Relaxed structures from a DFT study of these cases:
- RuO4 adsorbed on a full inhibitor layer of benzotriazole (bound by benzotriazole → C6H5N3*; 1.9 per nm²) on bare Ru(0001)
- the reaction RuO4 → RuO3* + O* at a full inhibitor layer of benzotriazole (bound by benzotriazole → C6H5N3*; 1.9 per nm²) on bare Ru(0001)
- RuO4 adsorbed on a full inhibitor layer of benzotriazole (bound by benzotriazole → C6H5N3*; 1.9 per nm²), less one molecule per cell, on bare Ru(0001)
- the reaction RuO4 → RuO3* + O* at a full inhibitor layer of benzotriazole (bound by benzotriazole → C6H5N3*; 1.9 per nm²), less one molecule per cell, on bare Ru(0001)

They can include metastable forms and reference structures, such as a clean host or a free molecule. Learned potentials proposed many of the starting structures, and made any amorphous part.

A slab (C18H15N9O4Ru101), relaxed in r2SCAN+rVV10 with the first 50 atoms held:
147
Lattice="13.485 0 0 -6.7425 11.6784 0 0 0 25" pbc="T T F"
Ru 0 1.557 6
Ru 2.697 1.557 6
Ru 5.394 1.557 6
Ru 8.091 1.557 6
Ru 10.788 1.557 6
Ru -1.349 3.893 6
Ru 1.348 3.893 6
Ru 4.045 3.893 6
Ru 6.742 3.893 6
Ru 9.439 3.893 6
Ru -2.697 6.229 6
Ru 0 6.229 6
Ru 2.697 6.229 6
Ru 5.394 6.229 6
Ru 8.091 6.229 6
Ru -4.046 8.564 6
Ru -1.349 8.564 6
Ru 1.348 8.564 6
Ru 4.045 8.564 6
Ru 6.742 8.564 6
Ru -5.394 10.9 6
Ru -2.697 10.9 6
Ru 0 10.9 6
Ru 2.697 10.9 6
Ru 5.394 10.9 6
Ru 1.348 0.779 8.126
Ru 4.045 0.779 8.126
Ru 6.742 0.779 8.126
Ru 9.439 0.779 8.126
Ru 12.136 0.779 8.126
Ru 0 3.114 8.126
Ru 2.697 3.114 8.126
Ru 5.394 3.114 8.126
Ru 8.091 3.114 8.126
Ru 10.788 3.114 8.126
Ru -1.349 5.45 8.126
Ru 1.348 5.45 8.126
Ru 4.045 5.45 8.126
Ru 6.742 5.45 8.126
Ru 9.439 5.45 8.126
Ru -2.697 7.786 8.126
Ru 0 7.786 8.126
Ru 2.697 7.786 8.126
Ru 5.394 7.786 8.126
Ru 8.091 7.786 8.126
Ru -4.046 10.121 8.126
Ru -1.349 10.121 8.126
Ru 1.348 10.121 8.126
Ru 4.045 10.121 8.126
Ru 6.742 10.121 8.126
Ru 5.404 1.561 10.221
Ru 10.793 1.553 10.246
Ru -1.316 3.907 10.221
Ru 1.348 3.891 10.242
Ru 4.053 3.892 10.237
Ru 9.451 3.875 10.243
Ru -2.664 6.226 10.239
Ru 2.699 6.232 10.224
Ru 8.088 6.247 10.211
Ru 1.35 8.542 10.222
Ru 6.735 8.545 10.222
Ru -1.359 8.566 10.242
Ru 4.079 8.568 10.211
Ru -0.021 10.936 10.247
Ru 2.735 10.919 10.222
Ru 0.019 1.569 10.256
Ru 2.705 1.56 10.286
Ru 8.067 1.565 10.308
Ru 6.742 3.87 10.253
Ru 0 6.23 10.269
Ru 5.401 6.256 10.265
Ru -4.037 8.593 10.285
Ru -5.382 10.895 10.26
Ru -2.684 10.92 10.277
Ru 5.403 10.871 10.275
Ru 1.353 10.139 12.198
Ru 9.466 0.764 12.316
Ru 12.161 0.755 12.281
Ru 1.345 0.857 12.341
Ru 0.032 3.126 12.344
Ru 10.792 3.067 12.295
Ru 2.643 3.152 12.32
Ru 4.06 5.425 12.283
Ru 1.375 5.471 12.278
Ru 6.799 5.454 12.309
Ru 9.42 5.487 12.252
Ru -2.682 7.744 12.32
Ru 2.683 7.748 12.29
Ru 0.035 7.822 12.344
Ru 8.133 7.775 12.319
Ru 4.027 0.77 12.351
Ru 8.148 3.144 12.409
Ru 5.357 3.235 12.41
Ru 5.354 7.76 12.431
Ru -3.996 10.139 12.411
Ru -1.333 10.106 12.37
Ru 6.727 10.146 12.352
Ru 6.784 0.743 12.52
Ru -1.328 5.558 12.467
Ru 3.996 10.249 12.474
O 6.8 8.546 13.55
N 5.348 1.694 13.615
N -1.289 3.927 13.598
N 3.907 8.65 13.628
N 4.528 4.361 13.982
N -2.363 6.462 14.078
N 2.983 11.243 14.05
O 1.401 1.09 14.281
C 9.977 5.638 14.298
C 8.679 6.258 14.344
N 2.831 8.231 14.349
C 1.713 9.097 14.34
C 1.756 10.533 14.271
N 11.18 3.415 14.357
C 10.029 4.191 14.376
O -4.27 10.099 14.38
C 0.514 11.33 14.431
C 7.447 5.508 14.488
C 0.438 8.375 14.462
C -0.733 10.57 14.54
C 8.802 3.432 14.582
C 7.56 4.081 14.636
H 5.139 4.831 14.642
H 8.68 7.319 14.594
C -0.758 9.167 14.567
Ru -5.841 11.037 14.557
N 4.737 1.475 14.749
C 3.5 3.65 14.661
H 2.247 5.385 14.773
H -1.813 6.663 14.911
H -1.679 8.705 14.895
H -1.597 11.093 14.928
H 3.544 11.468 14.871
H 8.919 2.425 14.962
H 6.713 3.514 14.997
H 6.628 6.036 14.97
H 0.494 7.43 14.997
H 7.344 0.513 15.097
C 2.38 4.365 15.14
C 3.777 2.351 15.206
O 6.379 10.707 15.628
C 1.57 3.849 16.136
C 2.99 1.903 16.277
H 0.703 4.404 16.473
H 3.222 0.93 16.694
C 1.913 2.637 16.735
H 1.307 2.243 17.543

A slab (C18H15N9O4Ru101), relaxed in r2SCAN+rVV10 with the first 50 atoms held:
147
Lattice="13.485 0 0 -6.7425 11.6784 0 0 0 25" pbc="T T F"
Ru 0 1.557 6
Ru 2.697 1.557 6
Ru 5.394 1.557 6
Ru 8.091 1.557 6
Ru 10.788 1.557 6
Ru -1.349 3.893 6
Ru 1.348 3.893 6
Ru 4.045 3.893 6
Ru 6.742 3.893 6
Ru 9.439 3.893 6
Ru -2.697 6.229 6
Ru 0 6.229 6
Ru 2.697 6.229 6
Ru 5.394 6.229 6
Ru 8.091 6.229 6
Ru -4.046 8.564 6
Ru -1.349 8.564 6
Ru 1.348 8.564 6
Ru 4.045 8.564 6
Ru 6.742 8.564 6
Ru -5.394 10.9 6
Ru -2.697 10.9 6
Ru 0 10.9 6
Ru 2.697 10.9 6
Ru 5.394 10.9 6
Ru 1.348 0.779 8.126
Ru 4.045 0.779 8.126
Ru 6.742 0.779 8.126
Ru 9.439 0.779 8.126
Ru 12.136 0.779 8.126
Ru 0 3.114 8.126
Ru 2.697 3.114 8.126
Ru 5.394 3.114 8.126
Ru 8.091 3.114 8.126
Ru 10.788 3.114 8.126
Ru -1.349 5.45 8.126
Ru 1.348 5.45 8.126
Ru 4.045 5.45 8.126
Ru 6.742 5.45 8.126
Ru 9.439 5.45 8.126
Ru -2.697 7.786 8.126
Ru 0 7.786 8.126
Ru 2.697 7.786 8.126
Ru 5.394 7.786 8.126
Ru 8.091 7.786 8.126
Ru -4.046 10.121 8.126
Ru -1.349 10.121 8.126
Ru 1.348 10.121 8.126
Ru 4.045 10.121 8.126
Ru 6.742 10.121 8.126
Ru 0.016 1.569 10.25
Ru 5.403 1.562 10.21
Ru 10.781 1.562 10.249
Ru -1.322 3.891 10.207
Ru 4.063 3.889 10.238
Ru 2.702 6.227 10.237
Ru 8.103 6.248 10.246
Ru 1.348 8.534 10.221
Ru -1.363 8.554 10.247
Ru 4.067 8.573 10.204
Ru -5.373 10.9 10.243
Ru 2.729 10.922 10.218
Ru 5.386 10.877 10.25
Ru 2.702 1.554 10.266
Ru 8.063 1.561 10.275
Ru 1.341 3.89 10.251
Ru 6.751 3.889 10.272
Ru 9.449 3.891 10.257
Ru -2.682 6.222 10.26
Ru 0.006 6.223 10.273
Ru 5.387 6.261 10.263
Ru -4.038 8.571 10.259
Ru 6.744 8.555 10.266
Ru -2.69 10.897 10.283
Ru -0.033 10.94 10.251
Ru 1.348 10.135 12.196
Ru 1.329 0.792 12.293
Ru 4.001 0.759 12.325
Ru 9.442 0.783 12.317
Ru 12.152 0.775 12.261
Ru 0.046 3.075 12.347
Ru 2.643 3.124 12.318
Ru 8.111 3.136 12.314
Ru 10.747 3.067 12.298
Ru 4.058 5.397 12.293
Ru 9.382 5.425 12.324
Ru 1.385 5.454 12.293
Ru 6.776 5.482 12.267
Ru -2.69 7.7 12.341
Ru 2.682 7.741 12.287
Ru 0.041 7.816 12.342
Ru 6.738 10.198 12.304
Ru 5.393 3.242 12.43
Ru -1.346 5.533 12.434
Ru 8.037 7.762 12.376
Ru -4.034 10.127 12.389
Ru -1.333 10.09 12.379
Ru 4.001 10.258 12.435
Ru 6.791 0.743 12.533
Ru 5.424 7.768 12.492
N -1.324 3.889 13.534
N 5.299 1.671 13.573
N 3.915 8.653 13.578
N 4.542 4.325 14.025
O 6.829 7.597 13.99
N 3.002 11.254 14.029
N -2.224 6.458 14.068
O 6.598 10.467 14.221
N 2.852 8.241 14.338
C 1.734 9.111 14.333
O -4.181 10.01 14.32
C 1.779 10.545 14.262
N 4.313 1.308 14.411
N 11.215 3.395 14.359
C 0.542 11.347 14.435
C 3.382 3.668 14.525
C 0.453 8.396 14.457
C -3.288 5.694 14.64
C -0.74 9.2 14.582
C -0.708 10.6 14.559
C 3.306 2.246 14.693
C 10.188 4.262 14.733
H 5.13 4.743 14.742
H -1.579 6.799 14.776
Ru 7.748 9.138 14.828
H 3.55 11.509 14.849
H -1.661 8.746 14.921
H -1.577 11.128 14.933
C 2.32 4.467 15.048
H 2.441 5.547 14.979
H 0.51 7.456 15.004
H 7.393 0.54 15.083
C 2.143 1.7 15.302
H 2.101 0.619 15.396
H 9.086 2.543 15.366
C 9.082 3.627 15.355
C 9.227 6.38 15.4
H -4.121 7.454 15.481
C 1.231 3.9 15.678
C 1.138 2.506 15.788
C 8.104 4.355 15.996
H 0.44 4.532 16.062
C 8.194 5.751 16.057
H 0.267 2.053 16.245
H 7.289 3.835 16.488
O 7.567 8.771 16.484
H 7.476 6.347 16.604

A slab (C18H15N9O4Ru101), relaxed in r2SCAN+rVV10 with the first 50 atoms held:
147
Lattice="13.485 0 0 -6.7425 11.6784 0 0 0 25" pbc="T T F"
Ru 0 1.557 6
Ru 2.697 1.557 6
Ru 5.394 1.557 6
Ru 8.091 1.557 6
Ru 10.788 1.557 6
Ru -1.349 3.893 6
Ru 1.348 3.893 6
Ru 4.045 3.893 6
Ru 6.742 3.893 6
Ru 9.439 3.893 6
Ru -2.697 6.229 6
Ru 0 6.229 6
Ru 2.697 6.229 6
Ru 5.394 6.229 6
Ru 8.091 6.229 6
Ru -4.046 8.564 6
Ru -1.349 8.564 6
Ru 1.348 8.564 6
Ru 4.045 8.564 6
Ru 6.742 8.564 6
Ru -5.394 10.9 6
Ru -2.697 10.9 6
Ru 0 10.9 6
Ru 2.697 10.9 6
Ru 5.394 10.9 6
Ru 1.348 0.779 8.126
Ru 4.045 0.779 8.126
Ru 6.742 0.779 8.126
Ru 9.439 0.779 8.126
Ru 12.136 0.779 8.126
Ru 0 3.114 8.126
Ru 2.697 3.114 8.126
Ru 5.394 3.114 8.126
Ru 8.091 3.114 8.126
Ru 10.788 3.114 8.126
Ru -1.349 5.45 8.126
Ru 1.348 5.45 8.126
Ru 4.045 5.45 8.126
Ru 6.742 5.45 8.126
Ru 9.439 5.45 8.126
Ru -2.697 7.786 8.126
Ru 0 7.786 8.126
Ru 2.697 7.786 8.126
Ru 5.394 7.786 8.126
Ru 8.091 7.786 8.126
Ru -4.046 10.121 8.126
Ru -1.349 10.121 8.126
Ru 1.348 10.121 8.126
Ru 4.045 10.121 8.126
Ru 6.742 10.121 8.126
Ru 5.413 1.562 10.214
Ru 10.784 1.564 10.234
Ru -1.308 3.888 10.221
Ru 4.066 3.888 10.235
Ru 9.451 3.875 10.238
Ru 2.71 6.227 10.233
Ru 8.087 6.26 10.236
Ru 1.353 8.529 10.225
Ru 6.733 8.544 10.237
Ru 4.072 8.568 10.213
Ru -5.361 10.906 10.222
Ru -0.019 10.941 10.248
Ru 2.723 10.914 10.215
Ru 5.363 10.906 10.192
Ru 0.027 1.571 10.252
Ru 2.698 1.553 10.272
Ru 8.062 1.568 10.301
Ru 1.348 3.881 10.254
Ru 6.754 3.887 10.263
Ru -2.65 6.239 10.268
Ru 0.006 6.216 10.277
Ru 5.404 6.259 10.275
Ru -1.364 8.544 10.273
Ru -4.016 8.565 10.264
Ru -2.683 10.895 10.298
Ru 1.353 10.126 12.199
Ru 6.695 10.171 12.195
Ru 9.47 0.749 12.301
Ru 4.028 0.771 12.333
Ru 12.161 0.764 12.253
Ru 2.651 3.13 12.321
Ru 10.803 3.055 12.292
Ru 4.067 5.399 12.286
Ru 1.397 5.452 12.289
Ru 6.827 5.462 12.332
Ru 9.434 5.452 12.256
Ru 2.692 7.734 12.288
Ru 1.35 0.718 12.366
Ru 0.101 3.041 12.356
Ru 8.157 3.122 12.429
Ru 5.38 3.237 12.406
Ru -2.611 7.692 12.449
Ru 0.038 7.804 12.357
Ru 8.001 7.808 12.389
Ru -1.295 10.103 12.378
Ru -4.047 10.219 12.388
Ru 4.014 10.238 12.436
Ru 6.802 0.724 12.528
Ru -1.291 5.499 12.467
Ru 5.455 7.799 12.525
O -3.996 8.614 13.521
N 5.329 1.678 13.579
N -1.209 3.841 13.581
N 3.919 8.642 13.593
N 4.519 4.318 13.997
O -4.894 11.145 14.042
N 3.02 11.235 14.033
N -2.311 6.304 14.11
O 6.824 8.135 14.102
N 11.294 3.277 14.348
C 10.032 5.461 14.318
N 2.857 8.225 14.343
C 1.743 9.095 14.344
C 1.795 10.529 14.266
C 10.12 4.01 14.371
C 0.556 11.335 14.436
N 4.413 1.329 14.487
C 3.391 3.642 14.534
C 7.52 5.264 14.527
C 8.735 6.029 14.455
C 0.463 8.379 14.47
Ru 7.107 10.008 14.506
C 8.911 3.224 14.583
C 7.648 3.832 14.63
C -0.725 9.182 14.603
C -0.693 10.581 14.574
H 5.099 4.744 14.714
H 8.686 7.073 14.717
H 2.345 5.498 14.813
H 3.625 11.413 14.837
C 3.431 2.246 14.867
H 9.06 2.207 14.923
H -1.774 6.526 14.946
H -1.642 8.711 14.935
H -1.555 11.119 14.948
H 6.808 3.247 14.979
C 2.301 4.425 15.009
H 6.684 5.775 14.997
H 0.517 7.435 15.007
H 7.406 0.516 15.102
O 5.93 10.714 15.496
C 2.409 1.733 15.692
C 1.295 3.871 15.775
H 2.465 0.686 15.953
C 1.364 2.519 16.126
H 0.466 4.484 16.108
H 0.586 2.076 16.735

A slab (C18H15N9O4Ru101, net moment 0.5 μB), relaxed in r2SCAN+rVV10 with the first 50 atoms held:
147
Lattice="13.485 0 0 -6.7425 11.6784 0 0 0 25" pbc="T T F"
Ru 0 1.557 6
Ru 2.697 1.557 6
Ru 5.394 1.557 6
Ru 8.091 1.557 6
Ru 10.788 1.557 6
Ru -1.349 3.893 6
Ru 1.348 3.893 6
Ru 4.045 3.893 6
Ru 6.742 3.893 6
Ru 9.439 3.893 6
Ru -2.697 6.229 6
Ru 0 6.229 6
Ru 2.697 6.229 6
Ru 5.394 6.229 6
Ru 8.091 6.229 6
Ru -4.046 8.564 6
Ru -1.349 8.564 6
Ru 1.348 8.564 6
Ru 4.045 8.564 6
Ru 6.742 8.564 6
Ru -5.394 10.9 6
Ru -2.697 10.9 6
Ru 0 10.9 6
Ru 2.697 10.9 6
Ru 5.394 10.9 6
Ru 1.348 0.779 8.126
Ru 4.045 0.779 8.126
Ru 6.742 0.779 8.126
Ru 9.439 0.779 8.126
Ru 12.136 0.779 8.126
Ru 0 3.114 8.126
Ru 2.697 3.114 8.126
Ru 5.394 3.114 8.126
Ru 8.091 3.114 8.126
Ru 10.788 3.114 8.126
Ru -1.349 5.45 8.126
Ru 1.348 5.45 8.126
Ru 4.045 5.45 8.126
Ru 6.742 5.45 8.126
Ru 9.439 5.45 8.126
Ru -2.697 7.786 8.126
Ru 0 7.786 8.126
Ru 2.697 7.786 8.126
Ru 5.394 7.786 8.126
Ru 8.091 7.786 8.126
Ru -4.046 10.121 8.126
Ru -1.349 10.121 8.126
Ru 1.348 10.121 8.126
Ru 4.045 10.121 8.126
Ru 6.742 10.121 8.126
Ru 5.413 1.562 10.214
Ru 10.784 1.563 10.235
Ru -1.308 3.888 10.222
Ru 4.067 3.888 10.235
Ru 9.451 3.875 10.238
Ru 2.709 6.228 10.233
Ru 8.087 6.261 10.236
Ru 1.352 8.529 10.225
Ru 6.733 8.541 10.235
Ru 4.071 8.568 10.212
Ru -5.36 10.907 10.218
Ru -0.019 10.941 10.248
Ru 2.724 10.915 10.216
Ru 5.363 10.905 10.197
Ru 0.027 1.573 10.251
Ru 2.698 1.554 10.271
Ru 8.062 1.567 10.303
Ru 1.348 3.882 10.253
Ru 6.754 3.887 10.263
Ru -2.651 6.239 10.268
Ru 0.006 6.216 10.277
Ru 5.403 6.26 10.276
Ru -1.365 8.544 10.273
Ru -4.016 8.566 10.264
Ru -2.683 10.895 10.298
Ru 1.352 10.126 12.198
Ru 6.695 10.173 12.186
Ru 9.47 0.75 12.303
Ru 4.027 0.771 12.333
Ru 12.162 0.764 12.254
Ru 2.65 3.13 12.321
Ru 10.803 3.055 12.292
Ru 4.066 5.399 12.285
Ru 1.397 5.452 12.289
Ru 6.825 5.465 12.332
Ru 9.432 5.452 12.256
Ru 2.69 7.734 12.288
Ru 1.348 0.716 12.361
Ru 0.1 3.042 12.357
Ru 8.155 3.123 12.428
Ru 5.379 3.237 12.405
Ru 0.038 7.805 12.357
Ru 8 7.811 12.388
Ru -1.296 10.103 12.378
Ru -4.051 10.221 12.387
Ru 4.015 10.24 12.439
Ru 6.801 0.723 12.528
Ru -1.292 5.499 12.467
Ru -2.612 7.692 12.451
Ru 5.455 7.8 12.524
O -3.997 8.617 13.522
N 5.328 1.678 13.578
N -1.21 3.841 13.581
N 3.917 8.642 13.593
N 4.52 4.319 13.997
O -4.902 11.151 14.042
N 3.019 11.234 14.034
N -2.311 6.304 14.11
O 6.818 8.138 14.1
N 11.294 3.276 14.348
C 10.032 5.46 14.318
N 2.855 8.225 14.344
C 1.741 9.095 14.344
C 1.793 10.528 14.266
C 10.12 4.011 14.373
C 0.555 11.334 14.436
N 4.413 1.33 14.487
C 3.392 3.644 14.534
C 7.518 5.265 14.529
C 8.734 6.028 14.453
C 0.461 8.379 14.471
Ru 7.111 10.006 14.528
C 8.911 3.223 14.583
C 7.648 3.832 14.629
C -0.727 9.182 14.604
C -0.695 10.581 14.574
H 5.101 4.745 14.713
H 8.686 7.072 14.715
H 2.347 5.5 14.813
H 3.62 11.415 14.839
C 3.431 2.248 14.867
H 9.061 2.207 14.924
H -1.775 6.525 14.946
H -1.643 8.711 14.935
H -1.557 11.119 14.948
H 6.807 3.246 14.978
C 2.302 4.428 15.009
H 6.688 5.774 15.012
H 0.515 7.434 15.007
H 7.405 0.515 15.103
O 5.938 10.717 15.513
C 2.41 1.735 15.693
C 1.297 3.875 15.776
H 2.465 0.688 15.954
C 1.365 2.522 16.126
H 0.468 4.487 16.107
H 0.588 2.08 16.737

A slab (C12H10N6O4Ru101), relaxed in r2SCAN+rVV10 with the first 50 atoms held:
133
Lattice="13.485 0 0 -6.7425 11.6784 0 0 0 22.5" pbc="T T F"
Ru 0 1.557 6
Ru 2.697 1.557 6
Ru 5.394 1.557 6
Ru 8.091 1.557 6
Ru 10.788 1.557 6
Ru -1.349 3.893 6
Ru 1.348 3.893 6
Ru 4.045 3.893 6
Ru 6.742 3.893 6
Ru 9.439 3.893 6
Ru -2.697 6.229 6
Ru 0 6.229 6
Ru 2.697 6.229 6
Ru 5.394 6.229 6
Ru 8.091 6.229 6
Ru -4.046 8.564 6
Ru -1.349 8.564 6
Ru 1.348 8.564 6
Ru 4.045 8.564 6
Ru 6.742 8.564 6
Ru -5.394 10.9 6
Ru -2.697 10.9 6
Ru 0 10.9 6
Ru 2.697 10.9 6
Ru 5.394 10.9 6
Ru 1.348 0.779 8.126
Ru 4.045 0.779 8.126
Ru 6.742 0.779 8.126
Ru 9.439 0.779 8.126
Ru 12.136 0.779 8.126
Ru 0 3.114 8.126
Ru 2.697 3.114 8.126
Ru 5.394 3.114 8.126
Ru 8.091 3.114 8.126
Ru 10.788 3.114 8.126
Ru -1.349 5.45 8.126
Ru 1.348 5.45 8.126
Ru 4.045 5.45 8.126
Ru 6.742 5.45 8.126
Ru 9.439 5.45 8.126
Ru -2.697 7.786 8.126
Ru 0 7.786 8.126
Ru 2.697 7.786 8.126
Ru 5.394 7.786 8.126
Ru 8.091 7.786 8.126
Ru -4.046 10.121 8.126
Ru -1.349 10.121 8.126
Ru 1.348 10.121 8.126
Ru 4.045 10.121 8.126
Ru 6.742 10.121 8.126
Ru 5.401 1.558 10.243
Ru 10.781 1.568 10.215
Ru -1.311 3.9 10.218
Ru 6.733 3.891 10.248
Ru 9.437 3.882 10.235
Ru -2.661 6.229 10.248
Ru 2.707 6.204 10.243
Ru 8.065 6.254 10.237
Ru 1.35 8.524 10.218
Ru -1.353 8.563 10.246
Ru 4.082 8.568 10.217
Ru -0.014 10.925 10.227
Ru 2.738 10.912 10.214
Ru 5.4 10.899 10.247
Ru 0.034 1.578 10.267
Ru 2.697 1.553 10.253
Ru 8.081 1.568 10.272
Ru 1.357 3.873 10.257
Ru 4.049 3.884 10.257
Ru 0.004 6.217 10.26
Ru 5.403 6.242 10.271
Ru -4.045 8.584 10.275
Ru 6.733 8.575 10.25
Ru -5.381 10.912 10.265
Ru -2.685 10.911 10.255
Ru 9.416 5.481 12.239
Ru 1.373 10.124 12.19
Ru 4.034 0.817 12.291
Ru 9.496 0.764 12.282
Ru 12.163 0.768 12.274
Ru 2.684 3.113 12.314
Ru 5.378 3.077 12.299
Ru 10.787 3.064 12.276
Ru 1.408 5.438 12.289
Ru 4.039 5.383 12.29
Ru -2.678 7.718 12.335
Ru 2.658 7.722 12.289
Ru 0.035 7.807 12.342
Ru 8.001 7.854 12.341
Ru 1.335 0.811 12.43
Ru 6.799 0.754 12.373
Ru 0.074 3.112 12.395
Ru 8.091 3.125 12.409
Ru 6.743 5.459 12.37
Ru 5.35 7.777 12.374
Ru -3.854 10.038 12.389
Ru 6.763 10.145 12.45
Ru -1.288 10.167 12.357
Ru 4.016 10.22 12.437
Ru -1.34 5.544 12.465
N -1.331 3.916 13.59
N 3.92 8.636 13.618
O 13.332 0.127 13.771
N 3.046 11.277 14.019
N -2.392 6.449 14.072
O 7.206 9.106 14.089
N 11.119 3.411 14.334
C 9.964 4.195 14.338
C 9.928 5.644 14.29
N 2.816 8.274 14.331
C 1.721 9.176 14.316
O -3.675 9.548 14.283
C 1.802 10.611 14.251
C 8.636 6.274 14.357
C 0.418 8.507 14.44
C 0.58 11.442 14.367
C 8.723 3.439 14.532
C 7.399 5.54 14.511
C -0.757 9.341 14.543
Ru -5.146 10.648 14.513
C -0.691 10.753 14.519
C 7.476 4.11 14.599
H 8.643 7.336 14.6
H 3.598 11.543 14.833
H 7.446 0.703 14.908
H -1.867 6.687 14.91
H -1.683 8.904 14.889
H -1.534 11.304 14.922
H 8.838 2.448 14.954
H 6.611 3.568 14.965
H 6.565 6.05 14.982
H 0.435 7.566 14.987
O 1.779 0.113 15.728

A slab (C12H10N6O4Ru101), relaxed in r2SCAN+rVV10 with the first 50 atoms held:
133
Lattice="13.485 0 0 -6.7425 11.6784 0 0 0 22.5" pbc="T T F"
Ru 0 1.557 6
Ru 2.697 1.557 6
Ru 5.394 1.557 6
Ru 8.091 1.557 6
Ru 10.788 1.557 6
Ru -1.349 3.893 6
Ru 1.348 3.893 6
Ru 4.045 3.893 6
Ru 6.742 3.893 6
Ru 9.439 3.893 6
Ru -2.697 6.229 6
Ru 0 6.229 6
Ru 2.697 6.229 6
Ru 5.394 6.229 6
Ru 8.091 6.229 6
Ru -4.046 8.564 6
Ru -1.349 8.564 6
Ru 1.348 8.564 6
Ru 4.045 8.564 6
Ru 6.742 8.564 6
Ru -5.394 10.9 6
Ru -2.697 10.9 6
Ru 0 10.9 6
Ru 2.697 10.9 6
Ru 5.394 10.9 6
Ru 1.348 0.779 8.126
Ru 4.045 0.779 8.126
Ru 6.742 0.779 8.126
Ru 9.439 0.779 8.126
Ru 12.136 0.779 8.126
Ru 0 3.114 8.126
Ru 2.697 3.114 8.126
Ru 5.394 3.114 8.126
Ru 8.091 3.114 8.126
Ru 10.788 3.114 8.126
Ru -1.349 5.45 8.126
Ru 1.348 5.45 8.126
Ru 4.045 5.45 8.126
Ru 6.742 5.45 8.126
Ru 9.439 5.45 8.126
Ru -2.697 7.786 8.126
Ru 0 7.786 8.126
Ru 2.697 7.786 8.126
Ru 5.394 7.786 8.126
Ru 8.091 7.786 8.126
Ru -4.046 10.121 8.126
Ru -1.349 10.121 8.126
Ru 1.348 10.121 8.126
Ru 4.045 10.121 8.126
Ru 6.742 10.121 8.126
Ru 2.697 1.536 10.236
Ru 5.39 1.575 10.24
Ru 10.797 1.553 10.245
Ru -1.329 3.91 10.225
Ru 4.074 3.897 10.239
Ru 9.442 3.866 10.234
Ru -2.665 6.236 10.24
Ru 2.698 6.217 10.235
Ru 8.062 6.249 10.21
Ru 1.351 8.544 10.238
Ru -1.358 8.562 10.248
Ru 4.076 8.574 10.214
Ru -0.03 10.92 10.224
Ru 2.731 10.897 10.235
Ru 0.036 1.589 10.266
Ru 8.1 1.573 10.264
Ru 1.309 3.891 10.272
Ru 6.742 3.898 10.258
Ru -0.003 6.229 10.278
Ru 5.403 6.25 10.267
Ru -4.043 8.577 10.275
Ru 6.74 8.56 10.257
Ru -5.376 10.903 10.251
Ru -2.698 10.894 10.253
Ru 5.405 10.887 10.26
Ru 9.404 5.475 12.232
Ru 1.334 10.161 12.249
Ru 12.179 0.739 12.272
Ru 6.738 0.795 12.281
Ru 9.487 0.752 12.313
Ru 10.765 3.059 12.294
Ru 2.702 3.237 12.276
Ru 4.033 5.416 12.275
Ru 1.399 5.458 12.292
Ru 2.679 7.729 12.297
Ru -2.697 7.76 12.336
Ru 8.064 7.831 12.312
Ru -4.055 10.136 12.325
Ru 6.769 10.112 12.293
Ru 4.109 0.779 12.43
Ru 5.338 3.066 12.357
Ru 8.116 3.109 12.391
Ru 6.735 5.47 12.354
Ru 0.03 7.82 12.379
Ru 5.411 7.786 12.39
Ru -1.314 10.13 12.357
Ru 1.296 0.763 12.461
Ru 0.084 3.065 12.515
Ru -1.362 5.565 12.464
Ru 4.062 10.228 12.475
N -1.396 3.95 13.571
N 4.018 8.602 13.61
O 2.739 0.046 13.828
O 0.691 1.863 14.047
O 4.779 1.936 13.981
N -2.448 6.474 14.074
N 3.038 11.214 14.061
C 9.876 5.667 14.281
C 8.567 6.282 14.28
C 1.832 8.996 14.348
C 1.854 10.445 14.288
C 0.575 11.119 14.275
Ru 2.728 2.021 14.377
N 11.082 3.447 14.353
C 9.92 4.222 14.36
N 2.957 8.16 14.356
H 7.351 0.522 14.469
C 8.685 3.459 14.544
C 7.342 5.54 14.493
H 8.554 7.366 14.477
C 0.559 8.285 14.534
C -0.681 10.435 14.493
C 7.434 4.116 14.608
C -0.652 9.025 14.627
H -1.892 6.629 14.913
H -1.51 10.996 14.911
H 3.576 11.465 14.887
H 8.803 2.467 14.964
H 6.569 3.567 14.96
H 6.506 6.05 14.96
H 0.632 7.306 14.996
H -1.546 8.545 14.997
O 2.758 3.051 15.708
